Relaxed structures from a DFT study of Ti(CH3CH(CH3)OH)(CH3CH(CH3)O)(NH) adsorbed on N/Ti-terminated TiN(100)

They can include metastable forms and reference structures, such as a clean host or a free molecule. Learned potentials proposed many of the starting structures, and made any amorphous part.

A slab (C6H16N61O2Ti61), relaxed in rev-vdW-DF2 with the first 60 atoms held:
146
Lattice="12.3329 0 0 -5.8037 10.882 0 0 0 25" pbc="T T F"
N 0.01 0 6
Ti 7.627 0.363 6
N 2.912 0.726 6
Ti 10.529 1.088 6
N 5.814 1.451 6
Ti 1.098 1.814 6
N 8.716 2.176 6
Ti 4 2.539 6
N -0.715 2.902 6
Ti 6.902 3.265 6
N 2.186 3.627 6
Ti 9.804 3.99 6
N 5.088 4.353 6
Ti 0.373 4.715 6
N 7.99 5.078 6
Ti 3.275 5.441 6
N -1.441 5.804 6
Ti 6.177 6.167 6
N 1.461 6.529 6
Ti -3.255 6.892 6
N 4.363 7.255 6
Ti -0.353 7.617 6
N 7.265 7.98 6
Ti 2.549 8.343 6
N -2.166 8.706 6
Ti 5.451 9.068 6
N 0.736 9.431 6
Ti -3.98 9.794 6
N 3.637 10.156 6
Ti -1.078 10.519 6
Ti 0.01 0 8.115
N 7.627 0.363 8.115
Ti 2.912 0.726 8.115
N 10.529 1.088 8.115
Ti 5.814 1.451 8.115
N 1.098 1.814 8.115
Ti 8.716 2.176 8.115
N 4 2.539 8.115
Ti -0.715 2.902 8.115
N 6.902 3.265 8.115
Ti 2.186 3.627 8.115
N 9.804 3.99 8.115
Ti 5.088 4.353 8.115
N 0.373 4.715 8.115
Ti 7.99 5.078 8.115
N 3.275 5.441 8.115
Ti -1.441 5.804 8.115
N 6.177 6.167 8.115
Ti 1.461 6.529 8.115
N -3.255 6.892 8.115
Ti 4.363 7.255 8.115
N -0.353 7.617 8.115
Ti 7.265 7.98 8.115
N 2.549 8.343 8.115
Ti -2.166 8.706 8.115
N 5.451 9.068 8.115
Ti 0.736 9.431 8.115
N -3.98 9.794 8.115
Ti 3.637 10.156 8.115
N -1.078 10.519 8.115
N 0.014 0.012 10.246
Ti 7.634 0.363 10.207
N 2.911 0.722 10.244
Ti 10.533 1.092 10.208
N 5.814 1.446 10.239
Ti 1.122 1.843 10.237
N 8.721 2.175 10.239
Ti 3.988 2.55 10.213
N -0.711 2.908 10.245
Ti 6.904 3.266 10.225
Ti 9.803 3.994 10.224
Ti 0.404 4.721 10.22
N 7.988 5.079 10.243
N -1.436 5.803 10.239
Ti 6.169 6.166 10.198
Ti -3.264 6.895 10.22
N 4.355 7.247 10.25
Ti -0.331 7.603 10.231
N 7.259 7.977 10.245
Ti 2.544 8.329 10.214
N -2.161 8.702 10.243
Ti 5.451 9.063 10.222
N 0.735 9.432 10.239
Ti -3.99 9.787 10.221
N 3.639 10.158 10.238
Ti -1.082 10.517 10.21
N 2.188 3.625 10.262
N 5.084 4.356 10.256
N 1.46 6.533 10.253
Ti 3.246 5.428 10.366
Ti 0.006 0.014 12.235
Ti 2.922 0.708 12.234
Ti 5.829 1.413 12.226
Ti 8.715 2.17 12.234
Ti -0.734 2.906 12.238
Ti 5.111 4.218 12.243
Ti 8.067 5.051 12.234
Ti -1.444 5.808 12.229
Ti 4.324 7.381 12.233
Ti 7.32 8.043 12.235
Ti -2.151 8.704 12.233
Ti 0.742 9.443 12.228
Ti 3.635 10.197 12.228
N 4.025 2.498 12.342
N 0.348 4.712 12.336
N 7.632 0.364 12.389
N 10.529 1.094 12.383
N 1.081 1.785 12.389
N 6.908 3.257 12.402
Ti 2.144 3.563 12.436
N 9.805 3.989 12.401
Ti 1.395 6.559 12.374
N -3.254 6.896 12.398
N -0.373 7.637 12.381
N 2.555 8.376 12.357
N 5.455 9.081 12.401
N -3.974 9.797 12.4
N -1.073 10.515 12.386
N 3.293 5.448 12.499
N 6.191 6.173 12.59
H 5.98 6.129 13.608
Ti 3.034 5.325 14.447
N 2.298 3.669 14.525
O 1.55 6.585 14.493
H -1.171 5.991 14.705
H 2.072 2.854 15.099
H 6.518 3.708 15.22
H 0.204 7.937 15.23
O 4.64 5.646 15.332
H 7.339 6.127 15.376
C 0.617 6.947 15.512
C -0.524 5.938 15.597
H -0.122 4.916 15.673
H 5.125 3.183 16.204
C 6.002 3.847 16.186
C 5.572 5.302 16.347
C 6.759 6.261 16.305
H 6.414 7.305 16.351
H -1.165 6.147 16.467
H 2.205 7.773 16.737
C 1.361 7.075 16.837
H 6.689 3.548 16.992
H 1.753 6.092 17.153
H 7.437 6.079 17.152
H 5.065 5.419 17.326
H 0.694 7.443 17.63

A slab (C6H16N61O2Ti61), relaxed in rev-vdW-DF2 with the first 60 atoms held:
146
Lattice="12.3329 0 0 -5.8037 10.882 0 0 0 25" pbc="T T F"
N 0.01 0 6
Ti 7.627 0.363 6
N 2.912 0.726 6
Ti 10.529 1.088 6
N 5.814 1.451 6
Ti 1.098 1.814 6
N 8.716 2.176 6
Ti 4 2.539 6
N -0.715 2.902 6
Ti 6.902 3.265 6
N 2.186 3.627 6
Ti 9.804 3.99 6
N 5.088 4.353 6
Ti 0.373 4.715 6
N 7.99 5.078 6
Ti 3.275 5.441 6
N -1.441 5.804 6
Ti 6.177 6.167 6
N 1.461 6.529 6
Ti -3.255 6.892 6
N 4.363 7.255 6
Ti -0.353 7.617 6
N 7.265 7.98 6
Ti 2.549 8.343 6
N -2.166 8.706 6
Ti 5.451 9.068 6
N 0.736 9.431 6
Ti -3.98 9.794 6
N 3.637 10.156 6
Ti -1.078 10.519 6
Ti 0.01 0 8.115
N 7.627 0.363 8.115
Ti 2.912 0.726 8.115
N 10.529 1.088 8.115
Ti 5.814 1.451 8.115
N 1.098 1.814 8.115
Ti 8.716 2.176 8.115
N 4 2.539 8.115
Ti -0.715 2.902 8.115
N 6.902 3.265 8.115
Ti 2.186 3.627 8.115
N 9.804 3.99 8.115
Ti 5.088 4.353 8.115
N 0.373 4.715 8.115
Ti 7.99 5.078 8.115
N 3.275 5.441 8.115
Ti -1.441 5.804 8.115
N 6.177 6.167 8.115
Ti 1.461 6.529 8.115
N -3.255 6.892 8.115
Ti 4.363 7.255 8.115
N -0.353 7.617 8.115
Ti 7.265 7.98 8.115
N 2.549 8.343 8.115
Ti -2.166 8.706 8.115
N 5.451 9.068 8.115
Ti 0.736 9.431 8.115
N -3.98 9.794 8.115
Ti 3.637 10.156 8.115
N -1.078 10.519 8.115
Ti 7.633 0.363 10.215
N 2.911 0.723 10.243
Ti 10.546 1.079 10.235
N 5.815 1.447 10.243
Ti 1.1 1.789 10.234
N 8.719 2.175 10.242
Ti 4.002 2.544 10.217
N -0.712 2.903 10.243
Ti 6.899 3.267 10.213
N 2.184 3.626 10.243
Ti 9.802 3.989 10.214
N 5.089 4.354 10.244
Ti 0.374 4.721 10.215
N 7.993 5.082 10.243
Ti 3.278 5.438 10.217
N -1.441 5.805 10.245
Ti 6.176 6.168 10.228
N 1.456 6.533 10.245
Ti -3.243 6.916 10.217
N 4.363 7.258 10.243
Ti -0.377 7.633 10.231
N 7.266 7.983 10.249
Ti 2.549 8.339 10.215
Ti 5.463 9.086 10.226
N 0.735 9.432 10.246
N 3.638 10.156 10.242
Ti -1.101 10.505 10.223
N -2.17 8.707 10.276
Ti -3.97 9.795 10.317
N -5.79 10.88 10.259
Ti 5.847 1.46 12.232
Ti 8.726 2.174 12.233
Ti -0.71 2.919 12.234
Ti 2.179 3.651 12.235
Ti 5.091 4.361 12.238
Ti 7.995 5.053 12.233
Ti -1.445 5.793 12.234
Ti 1.456 6.536 12.235
Ti 4.344 7.252 12.235
Ti 7.22 7.894 12.249
Ti 0.739 9.441 12.239
Ti 3.621 10.146 12.234
Ti 2.973 0.804 12.28
N -3.263 6.862 12.343
N -1.041 10.54 12.345
Ti 12.276 0.04 12.364
N 7.629 0.365 12.391
N 10.513 1.097 12.398
N 1.1 1.847 12.373
N 4.014 2.558 12.407
N 6.908 3.264 12.39
N 9.803 3.991 12.391
N 0.374 4.719 12.392
N 3.272 5.445 12.393
N 6.172 6.157 12.408
N -0.34 7.612 12.406
N 2.55 8.341 12.392
N 5.435 9.052 12.365
N -3.985 9.803 12.399
Ti -2.114 8.675 12.491
Ti -3.83 10.062 14.32
N -2.463 8.793 14.527
O -5.667 10.723 14.514
H 4.754 10.047 14.837
H 10.624 1.659 15.044
H 3.98 1.828 15.007
H 1.552 2.341 15.13
H -2.148 7.998 15.09
C 5.571 10.543 15.407
H -2.094 10.542 15.831
O 2.949 0.283 15.943
C 10.879 1.016 15.899
H 2.528 3.618 15.913
C 3.433 1.667 15.955
C 2.215 2.565 15.981
H 6.318 8.65 16.161
H 9.98 0.895 16.523
H -0.677 1.514 16.498
C 5.98 9.622 16.552
H 1.648 2.43 16.915
H 5.223 1.174 17.081
C 4.365 1.86 17.137
H 4.758 2.888 17.14
H 6.802 10.075 17.13
H 5.134 9.446 17.234
H 3.835 1.685 18.085

A slab (C6H16N61O2Ti61), relaxed in rev-vdW-DF2 with the first 60 atoms held:
146
Lattice="12.3329 0 0 -5.8037 10.882 0 0 0 25" pbc="T T F"
N 0.01 0 6
Ti 7.627 0.363 6
N 2.912 0.726 6
Ti 10.529 1.088 6
N 5.814 1.451 6
Ti 1.098 1.814 6
N 8.716 2.176 6
Ti 4 2.539 6
N -0.715 2.902 6
Ti 6.902 3.265 6
N 2.186 3.627 6
Ti 9.804 3.99 6
N 5.088 4.353 6
Ti 0.373 4.715 6
N 7.99 5.078 6
Ti 3.275 5.441 6
N -1.441 5.804 6
Ti 6.177 6.167 6
N 1.461 6.529 6
Ti -3.255 6.892 6
N 4.363 7.255 6
Ti -0.353 7.617 6
N 7.265 7.98 6
Ti 2.549 8.343 6
N -2.166 8.706 6
Ti 5.451 9.068 6
N 0.736 9.431 6
Ti -3.98 9.794 6
N 3.637 10.156 6
Ti -1.078 10.519 6
Ti 0.01 0 8.115
N 7.627 0.363 8.115
Ti 2.912 0.726 8.115
N 10.529 1.088 8.115
Ti 5.814 1.451 8.115
N 1.098 1.814 8.115
Ti 8.716 2.176 8.115
N 4 2.539 8.115
Ti -0.715 2.902 8.115
N 6.902 3.265 8.115
Ti 2.186 3.627 8.115
N 9.804 3.99 8.115
Ti 5.088 4.353 8.115
N 0.373 4.715 8.115
Ti 7.99 5.078 8.115
N 3.275 5.441 8.115
Ti -1.441 5.804 8.115
N 6.177 6.167 8.115
Ti 1.461 6.529 8.115
N -3.255 6.892 8.115
Ti 4.363 7.255 8.115
N -0.353 7.617 8.115
Ti 7.265 7.98 8.115
N 2.549 8.343 8.115
Ti -2.166 8.706 8.115
N 5.451 9.068 8.115
Ti 0.736 9.431 8.115
N -3.98 9.794 8.115
Ti 3.637 10.156 8.115
N -1.078 10.519 8.115
N 0.011 0.003 10.244
Ti 7.62 0.364 10.209
N 2.908 0.713 10.246
Ti 10.532 1.091 10.211
N 5.811 1.45 10.239
Ti 1.109 1.821 10.221
N 8.715 2.175 10.235
Ti 3.999 2.545 10.222
N -0.72 2.906 10.241
Ti 6.907 3.279 10.217
N 2.193 3.631 10.246
Ti 9.78 4.002 10.229
Ti 0.385 4.712 10.218
Ti 3.281 5.441 10.186
N -1.445 5.805 10.243
N 1.464 6.528 10.245
Ti -3.286 6.886 10.221
Ti -0.35 7.615 10.222
Ti 2.547 8.341 10.225
N -2.171 8.699 10.247
Ti 5.464 9.056 10.213
N 0.731 9.433 10.24
Ti -4.002 9.764 10.236
N 3.638 10.161 10.239
Ti -1.082 10.515 10.209
N 5.094 4.362 10.252
N 7.991 5.075 10.253
N 4.366 7.25 10.258
N 7.263 7.982 10.261
Ti 6.205 6.179 10.367
Ti 0 0.018 12.234
Ti 2.916 0.712 12.235
Ti 5.815 1.412 12.228
Ti 8.708 2.167 12.227
Ti -0.729 2.905 12.231
Ti 2.133 3.565 12.237
Ti 5.124 4.231 12.237
Ti -1.434 5.799 12.228
Ti 1.387 6.555 12.237
Ti 4.341 7.386 12.245
Ti -2.148 8.699 12.24
Ti 0.737 9.438 12.234
Ti 3.622 10.194 12.226
N -3.227 6.891 12.344
N 5.425 9.109 12.341
N 7.622 0.362 12.389
N 10.524 1.093 12.386
N 1.093 1.811 12.399
N 3.995 2.527 12.401
N 6.894 3.233 12.358
N 9.826 3.974 12.374
N 0.373 4.712 12.396
Ti 8.05 5.04 12.372
N -0.353 7.617 12.401
Ti 7.306 8.042 12.434
N 2.545 8.35 12.403
N -3.962 9.822 12.386
N -1.078 10.513 12.383
N 6.159 6.16 12.5
N 3.258 5.435 12.617
H 3.456 5.474 13.638
Ti 6.424 6.282 14.45
O 7.901 5.015 14.509
N 7.149 7.946 14.512
H 9.362 2.778 14.793
H -2.443 5.191 15.017
H 7.331 8.77 15.089
H 3.098 8.002 15.176
O 4.825 5.964 15.333
C 8.947 4.804 15.46
C 9.094 3.31 15.719
H 2.913 5.654 15.999
H 8.149 2.897 16.104
C 3.435 7.738 16.191
C 3.805 6.26 16.27
H 4.312 8.358 16.435
H 9.891 3.117 16.454
H 8.548 6.651 16.524
C 8.656 5.578 16.741
H 2.624 7.977 16.896
H 7.725 5.21 17.205
H -2.862 5.448 17.468
H 4.543 4.786 17.679
C 4.258 5.847 17.667
H 5.13 6.448 17.97
H 3.455 6.003 18.402

A slab (C6H16N61O2Ti61), relaxed in rev-vdW-DF2 with the first 60 atoms held:
146
Lattice="12.3329 0 0 -5.8037 10.882 0 0 0 25" pbc="T T F"
N 0.01 0 6
Ti 7.627 0.363 6
N 2.912 0.726 6
Ti 10.529 1.088 6
N 5.814 1.451 6
Ti 1.098 1.814 6
N 8.716 2.176 6
Ti 4 2.539 6
N -0.715 2.902 6
Ti 6.902 3.265 6
N 2.186 3.627 6
Ti 9.804 3.99 6
N 5.088 4.353 6
Ti 0.373 4.715 6
N 7.99 5.078 6
Ti 3.275 5.441 6
N -1.441 5.804 6
Ti 6.177 6.167 6
N 1.461 6.529 6
Ti -3.255 6.892 6
N 4.363 7.255 6
Ti -0.353 7.617 6
N 7.265 7.98 6
Ti 2.549 8.343 6
N -2.166 8.706 6
Ti 5.451 9.068 6
N 0.736 9.431 6
Ti -3.98 9.794 6
N 3.637 10.156 6
Ti -1.078 10.519 6
Ti 0.01 0 8.115
N 7.627 0.363 8.115
Ti 2.912 0.726 8.115
N 10.529 1.088 8.115
Ti 5.814 1.451 8.115
N 1.098 1.814 8.115
Ti 8.716 2.176 8.115
N 4 2.539 8.115
Ti -0.715 2.902 8.115
N 6.902 3.265 8.115
Ti 2.186 3.627 8.115
N 9.804 3.99 8.115
Ti 5.088 4.353 8.115
N 0.373 4.715 8.115
Ti 7.99 5.078 8.115
N 3.275 5.441 8.115
Ti -1.441 5.804 8.115
N 6.177 6.167 8.115
Ti 1.461 6.529 8.115
N -3.255 6.892 8.115
Ti 4.363 7.255 8.115
N -0.353 7.617 8.115
Ti 7.265 7.98 8.115
N 2.549 8.343 8.115
Ti -2.166 8.706 8.115
N 5.451 9.068 8.115
Ti 0.736 9.431 8.115
N -3.98 9.794 8.115
Ti 3.637 10.156 8.115
N -1.078 10.519 8.115
Ti 7.624 0.365 10.216
N 2.909 0.723 10.243
Ti 10.528 1.082 10.214
N 5.813 1.45 10.244
Ti 1.099 1.815 10.215
N 8.719 2.177 10.246
Ti 4.003 2.537 10.214
N -0.718 2.901 10.245
Ti 6.899 3.26 10.217
N 2.183 3.628 10.243
Ti 9.804 4.015 10.234
N 5.087 4.357 10.242
Ti 0.356 4.724 10.235
N 7.99 5.08 10.242
Ti 3.27 5.44 10.215
Ti 6.199 6.179 10.224
N 1.461 6.53 10.241
N 4.363 7.254 10.246
Ti -0.365 7.599 10.226
Ti 2.55 8.346 10.214
N -2.168 8.703 10.249
Ti 5.476 9.052 10.232
N 0.735 9.427 10.243
Ti -3.992 9.771 10.216
N 3.642 10.152 10.245
Ti -1.078 10.519 10.227
N -5.794 10.88 10.245
N -1.444 5.806 10.259
Ti -3.265 6.891 10.319
N 7.268 7.979 10.275
Ti 0.014 0.01 12.235
Ti 2.906 0.751 12.233
Ti 5.81 1.442 12.238
Ti 8.724 2.151 12.236
Ti -0.721 2.885 12.235
Ti 2.176 3.629 12.233
Ti 5.056 4.344 12.23
Ti 1.477 6.54 12.234
Ti 4.358 7.244 12.238
Ti -2.122 8.792 12.248
Ti 0.754 9.435 12.235
Ti 3.643 10.149 12.235
Ti 7.934 4.997 12.276
N 6.138 6.145 12.343
N -3.971 9.824 12.341
N 7.63 0.359 12.392
N 10.528 1.084 12.392
N 1.099 1.812 12.393
N 3.994 2.539 12.391
N 6.888 3.247 12.408
N 9.801 3.958 12.384
N 0.389 4.707 12.399
N 3.273 5.438 12.391
Ti -1.372 5.766 12.363
N -3.251 6.884 12.401
N -0.337 7.635 12.365
N 2.548 8.344 12.392
N 5.439 9.074 12.409
N -1.074 10.529 12.408
Ti 7.213 8.008 12.49
Ti -3.427 6.621 14.322
O -1.549 5.962 14.519
N 7.559 7.873 14.521
H 0.373 6.647 14.775
H 7.236 3.653 14.979
H 0.291 4.169 15.116
H 7.168 8.594 15.133
H 6.068 5.806 15.429
C -0.441 6.189 15.382
H 9.341 4.506 15.611
O 8.546 5.053 15.787
C 7.378 4.169 15.946
C 0.06 4.861 15.939
H -1.165 8.126 16.035
C 6.185 5.056 16.227
H 5.275 4.44 16.277
H 0.972 5.006 16.538
C -0.82 7.179 16.478
H -0.704 4.401 16.589
H 8.562 2.557 16.796
C 7.673 3.16 17.04
H 6.824 2.469 17.148
H -1.63 6.769 17.104
H 0.042 7.393 17.129
H 6.306 5.583 17.186
H 7.841 3.663 18.003
